Relaxed structures: P6/mmm YCo5(0001) on P63/mmc K3P(0001)

4 cells of YCo5(0001) on 3 of K3P(0001), with [2-1-10] along [1-100]; the film is strained by −0.7% and −0.7% in the plane and +0.8% along its normal. The learned potential PET-MAD placed the film on the substrate, for up to three pairs of terminations. DFT then relaxed up to 6 Å on each side of the interface, with the rest of the substrate held and the rest of the film rigid, and the same atoms of each slab alone.

The interface (60 Co, 45 K, 15 P and 12 Y atoms), relaxed in r2SCAN+rVV10:
132
Lattice="0 9.7718 0 -8.4627 -4.8859 0 0 0 50.4" pbc="T T F"
K -8.454 -1.627 7.093
K -5.633 3.259 7.093
K -2.812 8.145 7.093
K -5.633 -0.002 8.836
K -8.454 4.884 8.836
K -2.812 4.884 8.836
P -2.825 1.619 8.851
P -5.646 6.505 8.851
P -0.004 6.505 8.851
K -5.643 3.255 10.544
K -0.001 3.255 10.544
K -2.822 8.141 10.544
K -5.642 -3.257 12.174
K -2.821 1.629 12.174
K 0 6.515 12.174
P -2.821 -1.629 13.858
K -5.642 0 13.858
K 0 0 13.858
P -5.642 3.257 13.858
P 0 3.257 13.858
K -2.821 4.886 13.858
K -5.642 -3.257 15.541
K -2.821 1.629 15.541
K 0 6.515 15.541
K -2.821 -1.629 17.158
K -5.642 3.257 17.158
K 0 3.257 17.158
P -5.642 -3.257 18.841
K -5.642 0 18.841
K 0 0 18.841
P -2.821 1.629 18.841
K -2.821 4.886 18.841
P 0 6.515 18.841
K -2.821 -1.629 20.524
K -5.642 3.257 20.524
K 0 3.257 20.524
K -5.642 -3.257 22.141
K -2.821 1.629 22.141
K 0 6.515 22.141
P -2.821 -1.629 23.825
K -5.642 0 23.825
K 0 0 23.825
P -5.642 3.257 23.825
P 0 3.257 23.825
K -2.821 4.886 23.825
K -5.642 -3.257 25.508
K -2.821 1.629 25.508
K 0 6.515 25.508
K -5.399 3.407 27.471
K -0.24 3.399 27.464
K -2.826 7.869 27.471
P -5.662 -3.244 28.575
P -8.448 1.641 28.579
P -2.823 1.626 28.567
K -5.635 0.005 28.886
K -0.003 0.009 28.889
K -2.819 4.912 30.4
K -7.163 -2.346 31.184
K -2.803 -0.055 31.205
K -6.932 2.528 31.196
Co -4.954 -1.149 33.545
Co -7.059 0.06 33.537
Co -0.723 1.268 33.542
Co -2.817 2.548 33.474
Co -4.901 3.748 33.543
Co -0.789 3.76 33.521
Co -7.08 4.936 33.548
Co -0.749 6.125 33.468
Co -4.994 6.19 33.523
Co -2.832 7.335 33.541
Co -4.882 1.241 33.563
Co -0.649 8.568 33.561
Y -2.727 4.882 35.43
Y -6.984 -2.433 35.451
Co -8.35 0.051 35.486
Co -5.763 0.074 35.505
Y -2.927 0.099 35.457
Co -0.08 0.143 35.508
Co -1.354 2.394 35.489
Y -7.148 2.561 35.458
Co -4.309 2.567 35.491
Co -5.579 4.869 35.498
Co -4.142 7.358 35.495
Co -1.512 7.41 35.488
Co -0.705 3.715 37.441
Co -4.93 6.154 37.447
Co -4.948 -1.168 37.472
Co -7.063 0.056 37.475
Co -4.955 1.285 37.454
Co -0.716 1.278 37.477
Co -2.824 2.498 37.467
Co -4.938 3.718 37.468
Co -7.06 4.944 37.472
Co -0.712 6.158 37.465
Co -2.825 7.378 37.465
Co -0.726 8.609 37.453
Y -7.059 -2.389 39.425
Co -4.238 -2.389 39.425
Co -5.649 0.054 39.425
Y -2.828 0.054 39.425
Co -0.007 0.054 39.425
Y -7.059 2.497 39.425
Co -4.238 2.497 39.425
Co -1.417 2.497 39.425
Co -5.649 4.94 39.425
Y -2.828 4.94 39.425
Co -0.007 4.94 39.425
Co -1.417 7.383 39.425
Co -4.943 -1.168 41.385
Co -7.059 0.054 41.385
Co -4.943 1.275 41.385
Co -0.712 1.275 41.385
Co -2.828 2.497 41.385
Co -4.943 3.718 41.385
Co -0.712 3.718 41.385
Co -7.059 4.94 41.385
Co -4.943 6.161 41.385
Co -0.712 6.161 41.385
Co -2.828 7.383 41.385
Co -0.712 8.604 41.385
Y -7.059 -2.389 43.344
Co -4.238 -2.389 43.344
Co -5.649 0.054 43.344
Y -2.828 0.054 43.344
Co -0.007 0.054 43.344
Y -7.059 2.497 43.344
Co -4.238 2.497 43.344
Co -1.417 2.497 43.344
Co -5.649 4.94 43.344
Y -2.828 4.94 43.344
Co -0.007 4.94 43.344
Co -1.417 7.383 43.344

The strained slab of P6/mmm YCo5(0001) alone (60 Co and 12 Y atoms), relaxed in r2SCAN+rVV10:
72
Lattice="0 9.7718 0 -8.4627 -4.8859 0 0 0 23.04" pbc="T T F"
Co -4.944 -1.199 6.617
Co -7.073 0.033 6.616
Co -5.018 1.294 6.647
Co -0.712 1.292 6.619
Co -2.848 2.476 6.61
Co -7.03 4.967 6.626
Co -4.883 6.131 6.629
Co -0.704 6.19 6.609
Co -0.762 8.659 6.634
Co -4.92 3.718 6.668
Co -0.659 3.69 6.672
Co -2.81 7.391 6.676
Co -8.375 -4.832 8.535
Co -5.609 -0.05 8.536
Y -2.764 -0.016 8.543
Co -1.552 2.484 8.549
Y -2.897 4.997 8.548
Co -0.055 5.066 8.547
Y -7.167 -2.338 8.558
Co -4.332 -2.304 8.572
Y -6.953 2.468 8.554
Co -4.112 2.503 8.574
Co -5.749 4.959 8.568
Co -1.328 7.288 8.574
Co -7.059 0.057 10.531
Co -4.931 1.273 10.516
Co -0.716 1.274 10.53
Co -4.942 3.72 10.536
Co -0.725 3.725 10.514
Co -7.068 4.944 10.548
Co -4.955 6.168 10.525
Co -2.829 7.384 10.529
Co -0.704 8.598 10.518
Co -4.95 -1.158 10.553
Co -2.821 2.494 10.556
Co -0.706 6.155 10.558
Y -7.059 -2.389 12.5
Co -4.238 -2.389 12.5
Co -5.648 0.054 12.5
Y -2.827 0.054 12.5
Co -0.006 0.054 12.5
Y -7.059 2.497 12.5
Co -4.238 2.497 12.5
Co -1.417 2.497 12.5
Co -5.648 4.94 12.5
Y -2.827 4.94 12.5
Co -0.006 4.94 12.5
Co -1.417 7.383 12.5
Co -4.943 -1.167 14.459
Co -7.059 0.054 14.459
Co -4.943 1.276 14.459
Co -0.712 1.276 14.459
Co -2.827 2.497 14.459
Co -4.943 3.718 14.459
Co -0.712 3.719 14.459
Co -7.059 4.94 14.459
Co -4.943 6.162 14.459
Co -0.712 6.161 14.459
Co -2.827 7.383 14.459
Co -0.712 8.604 14.459
Y -7.059 -2.389 16.418
Co -4.238 -2.389 16.418
Co -5.648 0.054 16.418
Y -2.827 0.054 16.418
Co -0.006 0.054 16.418
Y -7.059 2.497 16.418
Co -4.238 2.497 16.418
Co -1.417 2.497 16.418
Co -5.648 4.94 16.418
Y -2.827 4.94 16.418
Co -0.006 4.94 16.418
Co -1.417 7.383 16.418

The interface (60 Co, 45 K, 15 P and 12 Y atoms), relaxed in r2SCAN+rVV10:
132
Lattice="0 9.7718 0 -8.4627 -4.8859 0 0 0 50.4" pbc="T T F"
K -8.454 -1.627 7.025
K -5.633 3.259 7.025
K -2.812 8.145 7.025
K -5.633 -0.002 8.768
P -2.825 1.619 8.783
K -8.454 4.884 8.768
K -2.812 4.884 8.768
P -5.646 6.505 8.783
P -0.004 6.505 8.783
K -5.643 3.255 10.476
K -0.001 3.255 10.476
K -2.822 8.141 10.476
K -5.642 -3.257 12.106
K -2.821 1.629 12.106
K 0 6.515 12.106
P -2.821 -1.629 13.79
K -5.642 0 13.79
K 0 0 13.79
P -5.642 3.257 13.79
P 0 3.257 13.79
K -2.821 4.886 13.79
K -5.642 -3.257 15.473
K -2.821 1.629 15.473
K 0 6.515 15.473
K -2.821 -1.629 17.09
K -5.642 3.257 17.09
K 0 3.257 17.09
P -5.642 -3.257 18.773
K -5.642 0 18.773
K 0 0 18.773
P -2.821 1.629 18.773
K -2.821 4.886 18.773
P 0 6.515 18.773
K -2.821 -1.629 20.456
K -5.642 3.257 20.456
K 0 3.257 20.456
K -5.642 -3.257 22.073
K -2.821 1.629 22.073
K 0 6.515 22.073
P -2.821 -1.629 23.757
K -5.642 0 23.757
K 0 0 23.757
P -5.642 3.257 23.757
P 0 3.257 23.757
K -2.821 4.886 23.757
K -5.642 -3.257 25.44
K -2.821 1.629 25.44
K 0 6.515 25.44
K -0.282 3.108 27.216
K -2.53 7.988 27.22
K -5.635 3.573 27.254
K -5.635 0.011 27.716
P -5.636 -3.104 28.624
P -8.396 1.548 28.685
P -2.872 1.557 28.69
K -8.364 4.825 29.765
K -2.898 4.834 29.773
K -7.894 -1.28 30.449
K -3.406 -1.257 30.446
K -5.642 2.148 30.501
Y -1.578 1.746 33.439
Y -1.231 6.778 33.446
Co -7.17 -3.125 33.598
Co -2.913 -0.728 33.628
Co -4.366 1.789 33.614
Co -6.902 1.874 33.612
Co -0.106 4.214 33.616
Co -2.695 4.319 33.587
Co -8.351 4.378 33.587
Y -5.519 4.376 33.643
Co -4.099 6.807 33.606
Y -5.741 -0.685 33.777
Co -1.396 -0.616 35.447
Co -7.764 -4.268 35.522
Co -5.64 -3.068 35.468
Co -7.8 -1.857 35.5
Co -7.773 0.617 35.476
Co -3.523 0.61 35.491
Co -5.636 1.838 35.548
Co -3.511 3.049 35.46
Co -7.74 3.052 35.473
Co -1.409 4.267 35.514
Co -3.483 5.505 35.481
Co -3.5 -1.856 35.55
Co -7.044 -2.95 37.49
Co -8.38 -0.624 37.49
Y -5.529 -0.608 37.508
Co -2.67 -0.597 37.482
Co -7.071 1.749 37.492
Co -4.186 1.927 37.489
Y -1.399 1.868 37.454
Y -5.737 4.277 37.474
Co -2.887 4.253 37.486
Co -4.228 6.61 37.492
Y -1.402 6.656 37.454
Co -0.126 9.131 37.477
Co -7.746 -4.279 39.451
Co -5.631 -3.057 39.451
Co -7.746 -1.836 39.451
Co -3.515 -1.836 39.451
Co -1.399 -0.615 39.451
Co -7.746 0.607 39.451
Co -3.515 0.607 39.451
Co -5.631 1.828 39.451
Co -3.515 3.05 39.451
Co -7.746 3.05 39.451
Co -1.399 4.271 39.451
Co -3.515 5.493 39.451
Co -7.041 -3.057 41.41
Co -8.452 -0.615 41.41
Y -5.631 -0.615 41.41
Co -2.81 -0.615 41.41
Co -7.041 1.828 41.41
Co -4.22 1.828 41.41
Y -1.399 1.828 41.41
Co -8.452 4.271 41.41
Y -5.631 4.271 41.41
Co -2.81 4.271 41.41
Co -4.22 6.714 41.41
Y -1.399 6.714 41.41
Co -7.746 -4.279 43.369
Co -5.631 -3.057 43.369
Co -7.746 -1.836 43.369
Co -3.515 -1.836 43.369
Co -1.399 -0.615 43.369
Co -7.746 0.607 43.369
Co -3.515 0.607 43.369
Co -5.631 1.828 43.369
Co -3.515 3.05 43.369
Co -7.746 3.05 43.369
Co -1.399 4.271 43.369
Co -3.515 5.493 43.369

The strained slab of P6/mmm YCo5(0001) alone (60 Co and 12 Y atoms), relaxed in r2SCAN+rVV10:
72
Lattice="0 9.7718 0 -8.4627 -4.8859 0 0 0 23.04" pbc="T T F"
Y -5.635 -0.622 6.606
Y -1.403 1.822 6.606
Y -5.635 4.264 6.606
Y -1.403 6.707 6.606
Co -7.068 -3.077 6.681
Co -8.433 -0.609 6.681
Co -2.836 -0.634 6.681
Co -7.067 1.809 6.681
Co -4.202 1.834 6.681
Co -8.433 4.277 6.681
Co -2.836 4.252 6.681
Co -4.202 6.72 6.681
Co -5.635 -3.064 8.55
Co -7.75 -1.843 8.549
Co -1.403 -0.621 8.55
Co -3.519 0.6 8.549
Co -5.635 1.822 8.55
Co -7.75 3.043 8.549
Co -1.403 4.264 8.55
Co -3.519 5.486 8.549
Co -7.75 -4.286 8.557
Co -3.519 -1.843 8.557
Co -7.75 0.6 8.557
Co -3.519 3.043 8.557
Co -7.053 -3.064 10.541
Co -8.448 -0.622 10.541
Y -5.635 -0.621 10.522
Co -2.821 -0.621 10.541
Co -7.053 1.822 10.541
Co -4.216 1.821 10.541
Y -1.403 1.822 10.522
Co -8.448 4.264 10.541
Y -5.635 4.264 10.522
Co -2.821 4.265 10.541
Co -4.216 6.707 10.541
Y -1.403 6.707 10.522
Co -7.75 -4.286 12.5
Co -5.635 -3.064 12.5
Co -7.75 -1.843 12.5
Co -3.519 -1.843 12.5
Co -1.403 -0.621 12.5
Co -7.75 0.6 12.5
Co -3.519 0.6 12.5
Co -5.635 1.822 12.5
Co -7.75 3.043 12.5
Co -3.519 3.043 12.5
Co -1.403 4.265 12.5
Co -3.519 5.486 12.5
Co -7.045 -3.064 14.459
Co -8.455 -0.621 14.459
Y -5.635 -0.621 14.459
Co -2.814 -0.621 14.459
Co -7.045 1.822 14.459
Co -4.224 1.822 14.459
Y -1.403 1.822 14.459
Co -8.455 4.265 14.459
Y -5.635 4.265 14.459
Co -2.814 4.265 14.459
Co -4.224 6.708 14.459
Y -1.403 6.708 14.459
Co -7.75 -4.286 16.418
Co -5.635 -3.064 16.418
Co -7.75 -1.843 16.418
Co -3.519 -1.843 16.418
Co -1.403 -0.621 16.418
Co -7.75 0.6 16.418
Co -3.519 0.6 16.418
Co -5.635 1.822 16.418
Co -7.75 3.043 16.418
Co -3.519 3.043 16.418
Co -1.403 4.265 16.418
Co -3.519 5.486 16.418
